Relaxed structures: amorphous C52B20N16Si12 at 3.275 g/cm³

A learned potential made each cell by melting and quenching, and DFT then relaxed it at 0 K.

A cell of the glass, at a fixed density (20 B, 52 C, 16 N and 12 Si atoms), relaxed in r2SCAN+rVV10:
100
Lattice="8.9245 0 0 0 8.9245 0 0 0 8.9245" pbc="T T T"
N 8.518 0.028 0.04
B 6.018 2.528 0.034
N 2.224 7.277 0.189
Si 5.496 8.463 0.257
Si 3.397 2.533 0.512
C 8.089 3.453 0.83
N 6.617 7.24 0.832
N 2.911 0.918 0.874
B 2.236 4.101 1.203
B 0.088 2.315 1.257
C 4.675 4.818 1.305
Si 8.808 5.056 1.255
C 6.684 3.04 1.443
C 1.525 2.648 1.607
Si 7.68 8.577 1.606
N 5.95 0.501 1.681
B 1.83 1.095 1.699
C 3.712 3.879 1.816
N 1.476 5.221 1.794
Si 2.049 6.817 1.86
B 6.622 6.475 2.109
N 0.472 7.758 2.18
C 8.584 1.233 2.284
B 6.801 1.593 2.301
C 5.468 5.441 2.359
N 7.926 5.681 2.539
C 0.934 0.197 2.649
C 6.163 3.902 2.648
C 3.631 7.261 2.664
Si 4.752 8.766 2.862
C 1.216 2.807 2.983
N 7.068 7.602 3.123
B 8.477 6.978 3.222
C 8.897 2.269 3.315
C 3.57 3.712 3.289
B 7.096 4.786 3.449
C 4.473 6.067 3.365
N 4.198 1.229 3.649
Si 5.203 2.755 3.839
C 2.242 3.179 3.831
C 6.743 1.738 3.892
B 2.661 7.691 4.001
C 5.93 7.941 4.018
C 1.605 0.045 4.104
C 3.783 4.946 4.073
C 1.683 6.423 4.142
C 7.94 2.468 4.244
Si 2.736 1.458 4.427
C 0.35 6.672 4.487
C 2.431 5.308 4.61
C 5.065 6.82 4.567
Si 6.532 0.338 5.027
C 1.796 3.999 4.98
C 7.009 5.146 5.039
B 8.508 5.484 5.052
C 3.701 7.331 5.248
B 0.622 8.247 5.219
C 0.392 4.22 5.448
C 8.173 3.059 5.533
C 4.702 4.674 5.491
C 5.694 5.822 5.483
C 5.505 3.375 5.646
C 8.193 0.186 5.684
C 2.899 6.045 5.837
C 6.944 3.881 5.942
N 3.135 2.115 6.099
C 8.469 1.448 6.328
B 2.596 3.578 6.262
N 5.44 0.389 6.469
C 3.632 4.791 6.492
B 8.213 7.732 6.509
B 4.052 8.226 6.523
Si 4.826 2.055 6.733
C 0.858 7.522 6.655
B 2.233 1.2 6.849
C 1.782 6.27 6.803
C 0.872 4.985 6.85
B 5.696 6.396 7.009
C 0.755 1.704 7.073
C 6.912 7.417 7.232
N 2.964 0.081 7.251
C 7.232 4.454 7.372
C 1.64 3.827 7.525
N 4.366 7.12 7.527
B 8.516 5.258 7.569
C 6.358 8.779 7.585
C 0.59 2.869 7.743
C 3.696 4.845 8.041
B 3.006 6.397 7.95
B 7.549 0.721 8.079
C 7.213 2.157 8.06
C 8.116 3.259 8.235
C 6.173 5.232 8.155
N 4.742 2.212 8.444
Si 0.583 7.668 8.437
C 2.594 4.025 8.599
B 7.061 6.477 8.588
C 4.911 4.898 8.814
N 8.592 6.114 8.781
Si 3.374 8.544 8.823

A cell of the glass, at a fixed density (20 B, 52 C, 16 N and 12 Si atoms), relaxed in r2SCAN+rVV10:
100
Lattice="8.9245 0 0 0 8.9245 0 0 0 8.9245" pbc="T T T"
C 1.064 5.476 0.031
C 8.796 0.597 0.142
C 3.044 6.88 0.217
C 8.62 2.883 0.381
C 5.362 7.295 0.407
C 2.127 2.124 0.533
C 1.126 3.071 0.674
C 1.761 4.326 0.692
C 3.713 5.788 0.87
C 5.107 5.947 0.91
C 3.445 2.319 1.04
C 5.995 2.324 1.213
C 3.05 4.596 1.228
B 7.966 6.455 1.194
C 4.005 0.875 1.284
C 7.437 4.881 1.274
N 0.69 6.352 1.284
Si 1.763 7.891 1.303
C 8.092 0.68 1.393
C 5.936 4.896 1.447
B 7.553 2.205 1.503
B 6.598 8.807 1.643
C 5.41 1.088 1.846
C 3.78 3.473 1.934
C 5.364 3.553 1.943
C 7.119 7.431 2.226
B 3.278 8.888 2.418
Si 1.578 5.381 2.519
C 8.875 0.308 2.667
B 7.91 4.246 2.708
Si 6.005 6.208 2.926
N 7.418 2.719 2.961
N 0.45 4.26 3.093
B 8.313 7.848 3.063
N 3.179 3.332 3.243
C 5.924 2.983 3.285
C 2.606 0.955 3.438
C 5.13 1.67 3.374
B 1.128 0.966 3.479
N 4.277 8.167 3.547
C 2.835 5.951 3.698
C 3.614 2.098 3.829
N 7.061 5.104 3.757
B 4.373 6.642 3.865
N 0.108 6.958 3.896
Si 7.759 1.284 4.03
B 5.374 0.318 4.213
B 3.234 4.432 4.281
B 6.051 4.072 4.391
Si 0.711 3.34 4.458
N 6.767 8.791 4.505
Si 1.652 6.934 4.649
N 0.492 1.644 4.679
Si 3.257 8.81 4.791
Si 8.301 5.69 4.879
C 4.612 4.549 5.03
N 2.108 3.925 5.304
C 4.857 6.018 5.368
C 7.066 2.177 5.504
N 4.598 0.55 5.577
C 6.961 3.627 5.662
C 8.474 3.932 5.741
Si 3.849 2.112 5.843
N 2.218 8.086 5.792
N 0.903 6.144 5.923
Si 7.213 8.102 5.983
B 1.344 4.861 6.137
N 7.362 6.349 6.211
C 4.639 3.727 6.325
B 6.051 5.675 6.281
N 8.755 8.633 6.415
Si 0.466 1.307 6.507
C 6.644 1.569 6.6
C 4.2 6.383 6.651
B 5.383 0.696 6.829
N 2.173 1.71 6.839
C 6.084 4.125 6.801
B 2.058 3.265 6.888
C 0.473 4.005 7.017
Si 1.113 7.612 7.133
C 4.638 7.455 7.333
C 5.929 8.193 7.258
C 3.517 3.943 7.442
B 3.234 5.482 7.439
B 8.048 6.164 7.55
C 7.046 2.058 7.847
C 4.569 1.444 7.926
C 6.642 3.544 8.047
C 8.818 4.926 8.07
C 2.054 6.288 8.138
C 8.448 1.772 8.2
B 2.272 0.942 8.391
B 4.045 2.798 8.443
C 6.483 7.715 8.533
B 5.79 2.342 8.689
C 7.666 7.021 8.683
C 4.11 7.825 8.671
C 3.809 0.412 8.765
C 1.072 8.813 8.774
C 7.83 4.109 8.912

A cell of the glass, at a fixed density (20 B, 52 C, 16 N and 12 Si atoms), relaxed in r2SCAN+rVV10:
100
Lattice="8.9245 0 0 0 8.9245 0 0 0 8.9245" pbc="T T T"
C 8.297 6.659 0.022
C 7.709 8.056 0.222
N 3.518 4.686 0.298
N 0.349 4.182 0.43
C 6.148 2.833 0.596
C 5.361 6.781 0.576
B 8.513 1.589 0.713
C 5.132 0.359 0.813
C 8.68 0.052 0.928
B 3.328 3.23 0.947
B 1.333 8.704 0.914
C 6.093 8.039 1.032
C 3.672 8.713 1.044
C 2.542 0.84 1.107
B 0.751 3.043 1.305
Si 3.851 6.081 1.489
C 5.491 1.636 1.627
Si 8.583 5.66 1.575
N 2.066 5.834 1.657
C 4.62 2.845 1.785
N 7.062 5.069 1.928
C 2.184 3.014 2.07
B 6.576 3.702 2.066
N 3.561 7.781 2.198
C 8.7 2.215 2.292
Si 1.765 7.443 2.3
B 8.345 8.536 2.405
C 2.176 1.535 2.453
C 6.091 7.912 2.593
N 8.82 7.208 2.712
C 6.414 1.447 2.903
C 5.087 3.76 2.872
Si 6.319 6.14 2.919
C 0.725 1.309 3.031
C 7.396 2.601 2.959
N 4.686 5.3 2.955
N 0.354 5.047 3.122
B 1.889 5.208 3.092
C 7.055 0.049 3.164
B 4.574 8.193 3.231
C 2.303 3.686 3.489
C 3.007 1.35 3.721
Si 0.472 3.461 3.683
C 4.3 0.679 3.822
B 0.329 6.431 3.938
N 1.887 6.581 3.892
C 5.458 1.605 4.057
C 4.812 3.013 4.223
C 3.26 2.782 4.278
C 0.7 0.891 4.369
C 7.864 3.084 4.535
B 4.904 5.984 4.565
N 6.488 6.004 4.658
N 4.381 7.374 4.663
C 7.209 8.819 4.709
C 2.054 0.959 4.905
B 4.665 0.045 5.212
Si 2.754 7.1 5.235
C 8.518 0.528 5.276
C 6.068 0.787 5.273
N 8.729 6.66 5.29
Si 6.934 4.427 5.374
B 7.295 7.238 5.355
C 5.17 3.743 5.526
C 4.352 4.986 5.612
C 2.62 2.297 5.655
B 8.009 2.046 5.793
C 2.305 8.79 5.928
C 3.03 5.461 6.175
C 3.649 0.296 6.439
C 6.542 1.68 6.429
B 1.593 3.253 6.379
C 3.574 1.718 6.629
Si 0.383 5.812 6.647
C 8.835 8.897 6.619
B 5.57 2.862 6.739
C 1.869 4.695 6.7
N 0.334 2.637 6.901
N 6.838 7.3 6.863
N 7.758 4.859 7.004
N 4.313 5.575 6.968
C 1.263 8.862 7.036
Si 5.186 7.076 7.357
C 4.23 8.574 7.632
B 7.518 8.603 7.624
C 6.626 0.999 7.77
B 7.197 6.056 7.9
B 4.275 2.036 7.99
Si 8.232 3.482 8.031
Si 1.177 1.527 8.236
C 5.289 3.271 8.207
C 0.765 6.626 8.245
B 1.712 7.873 8.233
C 5.15 0.718 8.285
B 4.716 4.694 8.283
C 5.841 5.792 8.682
C 3.252 7.997 8.652
C 7.272 2.095 8.796
Si 1.807 5.182 8.839
C 2.836 1.991 8.892

A cell of the glass, at a fixed density (20 B, 52 C, 16 N and 12 Si atoms), relaxed in r2SCAN+rVV10:
100
Lattice="8.9245 0 0 0 8.9245 0 0 0 8.9245" pbc="T T T"
C 3.13 5.307 0.051
C 8.069 5.786 0.086
C 7.613 7.243 0.137
B 6.652 4.962 0.204
C 1.824 7.489 0.246
N 2.386 2.757 0.281
B 3.327 8.21 0.302
C 6.154 7.37 0.43
B 3.314 3.843 0.488
C 5.469 5.985 0.63
B 3.508 1.938 0.737
N 4.53 3.058 0.783
C 2.427 6.259 0.972
C 8.359 8.106 1.033
C 0.811 8.172 1.122
N 7.013 3.627 1.17
C 0.03 5.319 1.169
C 6.07 8.711 1.2
C 1.296 5.589 1.612
C 7.475 0.034 1.687
C 1.295 0.259 1.935
C 3.657 8.192 1.887
C 4.794 5.867 1.99
Si 5.793 2.694 2.093
B 8.019 4.388 2.074
C 3.453 6.725 2.085
C 2.672 0.303 2.188
C 5.004 8.737 2.278
C 0.46 1.275 2.443
C 3.268 1.564 2.372
C 7.989 1.054 2.494
B 4.264 4.5 2.556
C 4.726 1.252 2.669
C 2.806 4.046 2.733
C 0.99 2.535 2.825
C 2.409 2.73 2.774
C 6.004 6.32 2.805
C 1.856 5.19 2.946
C 7.196 5.601 2.908
C 0.079 3.633 3.165
B 5.862 7.797 3.217
C 7.186 1.826 3.418
N 5.179 3.724 3.368
C 2.799 6.398 3.379
C 0.662 4.863 3.794
B 8.401 6.008 3.852
C 4.89 1.372 4.1
B 8.019 2.933 4.098
N 0.006 7.377 4.073
C 6.299 0.983 4.399
Si 1.659 7.371 4.405
B 4.65 2.863 4.548
Si 6.253 4.479 4.542
C 6.534 8.415 4.46
B 8.061 8.265 4.721
N 2.001 0.098 4.777
B 3.686 6.336 4.834
Si 3.666 0.48 4.995
B 0.91 0.892 5.233
B 1.392 4.767 5.155
C 5.027 5.6 5.24
C 0.819 2.373 5.354
C 1.808 3.309 5.35
C 7.51 5.713 5.374
B 6.21 6.447 5.548
B 3.273 3.065 5.581
C 4.259 7.843 5.588
N 8.558 0.318 5.678
C 8.411 2.938 5.661
N 5.762 3.084 5.655
C 2.245 5.981 5.656
C 5.783 7.957 5.717
Si 6.985 1.816 5.86
N 3.611 1.632 6.323
C 8.437 5.553 6.352
B 8.833 4.109 6.561
B 2.184 7.035 6.77
N 3.628 3.949 6.864
C 3.473 7.832 6.885
Si 5.017 5.041 6.99
C 6.397 7.887 7.015
Si 4.806 2.674 7.069
Si 8.716 0.375 7.451
Si 2.953 0.548 7.45
Si 2.144 5.057 7.48
B 8.738 6.489 7.534
N 0.841 3.938 7.627
C 7.743 7.8 7.622
N 1.375 0.891 7.651
N 5.989 1.627 7.773
N 6.326 4.221 7.812
C 1.264 6.898 7.891
C 4.163 7.392 8.145
C 5.52 7.903 8.122
N 8.352 1.834 8.435
Si 1.027 2.433 8.353
Si 7.017 2.823 8.544
C 4.389 5.956 8.462
B 5.433 0.497 8.678
N 3.904 0.741 8.866

A cell of the glass, at a fixed density (20 B, 52 C, 16 N and 12 Si atoms), relaxed in r2SCAN+rVV10:
100
Lattice="8.9245 0 0 0 8.9245 0 0 0 8.9245" pbc="T T T"
B 5.262 0.174 0.015
N 4.009 0.945 0.051
Si 5.32 5.006 0.164
N 8.072 2.441 0.413
C 5.527 7.649 0.461
N 6.978 5.16 0.601
C 4.4 6.699 0.602
Si 0.809 7.584 0.563
B 2.857 0.277 0.78
N 1.815 1.368 0.806
Si 4.409 2.454 0.947
Si 2.043 4.127 1.323
N 5.969 2.424 1.625
B 6.314 7.749 1.779
B 7.527 5.584 1.912
N 2.494 5.646 2.002
B 3.985 6.15 2.045
Si 7.848 2.841 2.082
N 3.252 3.021 2.158
N 0.82 3.253 2.231
N 4.995 4.925 2.309
C 0.237 7.936 2.255
C 3.122 0.138 2.377
C 7.699 7.222 2.352
Si 1.832 1.614 2.491
B 5.512 1.646 2.652
C 4.468 0.503 2.846
C 7.53 4.449 3.01
Si 1.451 6.68 2.967
C 5.348 8.162 3.038
C 0.449 0.399 3.161
C 8.092 1.27 3.227
B 6.083 4.981 3.307
C 4.191 7.137 3.338
C 2.87 7.877 3.306
Si 3.74 4.251 3.352
B 1.039 3.646 3.703
C 7.454 7.364 3.83
C 6.938 0.861 3.858
C 8.605 4.444 4.106
C 5.776 1.735 4.205
N 2.248 4.612 4.199
C 6.445 8.349 4.157
C 4.356 1.039 4.292
C 0.305 5.864 4.254
B 3.368 2.241 4.491
C 1.071 0.049 4.612
C 4.523 6.469 4.64
C 1.831 2.435 4.668
C 5.586 5.635 4.651
C 2.513 8.312 4.688
C 8.237 6.788 4.81
C 4.296 3.426 4.867
B 1.604 5.71 5.056
C 3.723 0.161 5.242
C 5.627 2.866 5.154
C 1.215 1.31 5.413
C 8.091 3.845 5.437
B 2.137 3.855 5.534
B 6.591 0.085 5.577
C 2.342 7.066 5.559
B 0.15 8.078 5.553
C 6.659 3.791 5.792
C 6.167 5.231 5.942
C 3.741 6.63 5.948
N 7.98 0.147 6.068
Si 8.558 2.085 6.094
C 3.623 3.902 6.15
B 7.549 6.093 6.107
C 5.475 2.24 6.546
C 1.073 4.812 6.521
C 8.525 4.771 6.538
C 4.256 0.07 6.58
C 1.282 7.43 6.593
C 5.625 0.752 6.664
C 3.849 5.334 6.737
C 1.858 1.171 6.901
C 6.702 2.885 7.037
C 4.262 7.541 7.109
C 4.159 2.831 7.155
C 5.295 5.421 7.161
B 3.399 1.364 7.349
N 0.946 2.337 7.417
B 1.648 3.675 7.441
B 1.418 6.067 7.434
N 7.191 6.922 7.411
B 1.527 8.628 7.553
Si 7.648 8.549 7.651
B 5.715 6.97 7.791
C 2.867 5.678 7.882
C 6.362 0.757 8.098
Si 8.009 5.447 8.211
B 7.045 2.199 8.323
C 3.425 6.989 8.427
N 0.169 8.83 8.44
C 4.102 3.575 8.501
C 2.697 4.249 8.518
N 0.535 6.049 8.809
N 2.397 8.021 8.826
Si 0.474 1.58 8.881

A cell of the glass, at a fixed density (20 B, 52 C, 16 N and 12 Si atoms), relaxed in r2SCAN+rVV10:
100
Lattice="8.9245 0 0 0 8.9245 0 0 0 8.9245" pbc="T T T"
C 8.204 1.587 0.109
N 0.815 3.638 0.192
Si 2.6 4.469 0.204
B 6.78 1.079 0.263
Si 5.789 3.302 0.286
B 8.313 3.114 0.513
B 5.221 5.871 0.518
N 1.947 6.141 0.869
C 8.751 8.169 0.938
C 1.304 1.201 1.133
C 7.365 7.39 1.144
C 8.784 0.731 1.31
C 5.931 1.792 1.336
N 5.733 4.659 1.332
B 1.392 2.818 1.426
B 3.028 7.045 1.367
C 2.986 3.151 1.534
N 8.033 5.897 1.5
N 4.382 6.614 1.602
N 4.688 1.199 1.775
C 3.49 1.743 1.783
Si 0.595 6.75 1.919
C 7.954 3.357 1.969
B 7.165 4.672 2.103
C 2.321 0.793 2.182
C 2.911 8.332 2.227
B 4.653 5.179 2.35
C 6.683 7.981 2.359
Si 4.795 8.268 2.398
B 6.852 2.308 2.481
C 0.406 3.237 2.648
C 8.227 1.054 2.654
C 3.416 4.125 2.674
C 7.41 0.066 3.212
C 0.298 1.93 3.426
C 0.908 4.444 3.41
C 2.252 4.767 3.382
C 1.627 1.187 3.589
C 6.607 4.567 3.55
C 5.575 5.537 3.571
B 6.214 6.962 3.591
C 0.648 7.462 3.622
N 6.064 2.931 3.667
Si 2.504 7.502 3.784
Si 4.203 2.972 4.023
N 4.954 7.813 4.112
C 8.667 6.607 4.229
C 2.706 5.802 4.303
C 8.878 5.159 4.422
B 0.934 8.879 4.414
C 2.534 2.015 4.543
C 7.531 4.483 4.677
C 7.438 7.184 4.691
C 7.317 8.734 4.691
C 8.574 2.029 4.764
B 7.217 2.852 4.764
Si 4.41 5.782 4.837
C 8.547 0.597 5.289
C 1.792 3.051 5.338
N 2.284 8.31 5.333
B 5.635 8.527 5.267
N 4.145 4 5.457
N 4.807 0.825 5.676
C 0.49 2.913 5.656
C 2.173 5.699 5.734
Si 3.117 0.821 5.877
C 6.975 5.081 5.984
B 0.707 5.437 5.956
C 7.096 6.575 6.04
B 2.699 4.089 6.109
N 6.741 2.671 6.174
B 2.331 7.172 6.277
N 4.772 6.331 6.394
C 5.84 7.318 6.455
Si 5.473 4.089 6.557
C 8.789 0.536 6.75
Si 8.016 3.755 6.737
Si 5.75 1.498 6.897
B 8.329 6.938 6.875
C 8.798 8.255 7.322
C 0.358 5.835 7.487
B 3.849 6.235 7.506
N 2.456 3.472 7.56
C 2.801 7.332 7.675
C 4.856 2.797 7.79
C 2.768 0.913 7.893
C 0.314 1.502 7.865
B 3.404 2.366 7.883
B 1.087 2.917 7.887
C 5.944 7.729 7.892
C 3.501 8.584 8.064
C 6.086 0.257 8.153
C 4.806 8.532 8.324
N 7.372 3.872 8.445
B 1.475 6.825 8.378
N 4.125 5.266 8.502
C 1.408 0.703 8.597
C 0.654 8.186 8.579
Si 7.86 5.54 8.653
C 6.498 6.78 8.884
